Computed properties of LiIn3Sb2Te2 (P-4m2)

LiIn3Sb2Te2 was modelled from AgIn3Sb2Te2 (P-4m2; itself a constructed crystal) by replacing Ag by Li.

Structure relaxed by PBEsol in the program VASP. Also run on that structure: G0W0@HSE06 (VASP). Relaxed separately: the machine-learned potential PET-MAD-S 1.6 and r2SCAN (VASP).

Computing times, on virtual CPUs of a shared Intel Xeon server
Method | k-points | One run
PBEsol (VASP) | 6×6×2 | 2 min on 1 CPU
r2SCAN (VASP) | 6×6×2 | 2.7 min on 2 CPUs
SCAN+rVV10 (VASP) | 6×6×2 | 2.9 min on 4 CPUs
B3LYP (VASP) | 3×3×1 | 2.5 min on 1 CPU
HSE06 (VASP) | 3×3×1 | 2.3 min on 1 CPU
G0W0@HSE06 (VASP) | 3×3×1 | 31 min on 16 CPUs
evGW@r2SCAN (VASP) | 3×3×1 | 23 min on 16 CPUs
PET-MAD-S 1.6 | n/a | under 1 s on 1 CPU
One run is the wall time to compute the 8-atom cell from scratch, at fixed geometry with those k-points, plus any analysis of its bands, orbitals and charges, which differs between methods.

The G0W0@HSE06 gap is rough, as its basis and k-mesh aren't fully converged. Spin-orbit coupling is left out of the properties listed below, though the crystal holds Sb and Te.

The crystal is tetragonal (P-4m2). Its primitive cell in fractional coordinates:
a, b, c = 4.57, 4.57, 12.816 Å; α, β, γ = 90°, 90°, 90°
Li 0 0 0
In 0 0 0.5
In 0.5 0.5 0.2448
In 0.5 0.5 0.7552
Sb 0 0.5 0.3722
Sb 0.5 0 0.6278
Te 0 0.5 0.8851
Te 0.5 0 0.1149

Li has 4 Te at 2.72 Å.

Band gap (eV): PBEsol gives 0.18, G0W0@HSE06 gives 1.15, r2SCAN gives 0.57
Formation energy (eV/atom): PBEsol gives −0.317, PET-MAD-S 1.6 gives −0.512, r2SCAN gives −0.511
Volume per atom (Å³): PBEsol gives 33.46, PET-MAD-S 1.6 gives 34.04, r2SCAN gives 34.23
Bulk modulus (GPa): PBEsol gives 33, PET-MAD-S 1.6 gives 32
Harmonic-mean electron mass (m_e): r2SCAN gives 0.065
Harmonic-mean hole mass (m_e): r2SCAN gives 0.17
Shear modulus (GPa): PBEsol gives 15, PET-MAD-S 1.6 gives 16

The PBEsol gap is so narrow that the bands may be crossed or inverted. evGW@r2SCAN tends to overestimate gaps. The self-consistent evGW@r2SCAN in the program VASP gives a band gap of 1.07 eV.

At 0 K, PBEsol finds no imaginary vibration at the zone centre.